Relaxed crystal structures

BeGa2S4 (I-42m), relaxed in r2SCAN:
{"group": "I-42m", "cell": {"a": 5.174, "c": 10.085}, "sites": [["Be", "2a", 0, 0, 0], ["Ga", "4d", 0, 0.5, 0.25], ["S", "8i", 0.2429, 0.2429, 0.114]]}

CdGa2S4 (I-4), relaxed in r2SCAN:
{"group": "I-4", "cell": {"a": 5.6, "c": 10.201}, "sites": [["Cd", "2a", 0, 0, 0], ["Ga", "2b", 0, 0, 0.5], ["Ga", "2c", 0, 0.5, 0.25], ["S", "8g", 0.2668, 0.2729, 0.1354]]}

MgAl2S4 (I-4), relaxed in r2SCAN:
{"group": "I-4", "cell": {"a": 5.523, "c": 10.161}, "sites": [["Mg", "2a", 0, 0, 0], ["Al", "2b", 0, 0, 0.5], ["Al", "2c", 0, 0.5, 0.25], ["S", "8g", 0.258, 0.2724, 0.1304]]}

MgIn2S4 (I-4), relaxed in r2SCAN:
{"group": "I-4", "cell": {"a": 5.658, "c": 11.173}, "sites": [["Mg", "2a", 0, 0, 0], ["In", "2b", 0, 0, 0.5], ["In", "2c", 0, 0.5, 0.25], ["S", "8g", 0.2577, 0.2393, 0.1292]]}

Mg2SiS4 (I-42m), relaxed in r2SCAN:
{"group": "I-42m", "cell": {"a": 5.915, "c": 9.372}, "sites": [["Si", "2a", 0, 0, 0], ["Mg", "4d", 0, 0.5, 0.25], ["S", "8i", 0.2193, 0.2193, 0.1149]]}

Cd2SiS4 (I-42m), relaxed in r2SCAN:
{"group": "I-42m", "cell": {"a": 5.981, "c": 9.696}, "sites": [["Si", "2a", 0, 0, 0], ["Cd", "4d", 0, 0.5, 0.25], ["S", "8i", 0.2202, 0.2202, 0.1065]]}

Mg2SnS4 (I-42m), relaxed in r2SCAN:
{"group": "I-42m", "cell": {"a": 5.824, "c": 10.514}, "sites": [["Sn", "2a", 0, 0, 0], ["Mg", "4d", 0, 0.5, 0.25], ["S", "8i", 0.2461, 0.2461, 0.1224]]}

CaAl2S4 (I-4), relaxed in r2SCAN:
{"group": "I-4", "cell": {"a": 6.287, "c": 8.2}, "sites": [["Ca", "2a", 0, 0, 0], ["Al", "2b", 0, 0, 0.5], ["Al", "2c", 0, 0.5, 0.25], ["S", "8g", 0.2687, 0.3047, 0.1466]]}

CaB2S4 (I-4), relaxed in r2SCAN:
{"group": "I-4", "cell": {"a": 5.808, "c": 7.404}, "sites": [["Ca", "2a", 0, 0, 0], ["B", "2b", 0, 0, 0.5], ["B", "2c", 0, 0.5, 0.25], ["S", "8g", 0.2673, 0.3461, 0.1431]]}

Cd2SiS4 (I-4), relaxed in r2SCAN:
{"group": "I-4", "cell": {"a": 5.445, "c": 10.979}, "sites": [["Cd", "2a", 0, 0, 0], ["Si", "2b", 0, 0, 0.5], ["Cd", "2c", 0, 0.5, 0.25], ["S", "8g", 0.306, 0.2611, 0.121]]}

Cd2SiS4 (P-42m), relaxed in r2SCAN:
{"group": "P-42m", "cell": {"a": 5.857, "c": 4.904}, "sites": [["Si", "1a", 0, 0, 0], ["Cd", "2f", 0.5, 0, 0.5], ["S", "4n", 0.23, 0.23, 0.1994]]}

CdAl2S4 (I-4), relaxed in HSE06:
{"group": "I-4", "cell": {"a": 5.626, "c": 10.199}, "sites": [["Cd", "2a", 0, 0, 0], ["Al", "2b", 0, 0, 0.5], ["Al", "2c", 0, 0.5, 0.25], ["S", "8g", 0.2612, 0.2831, 0.1325]]}
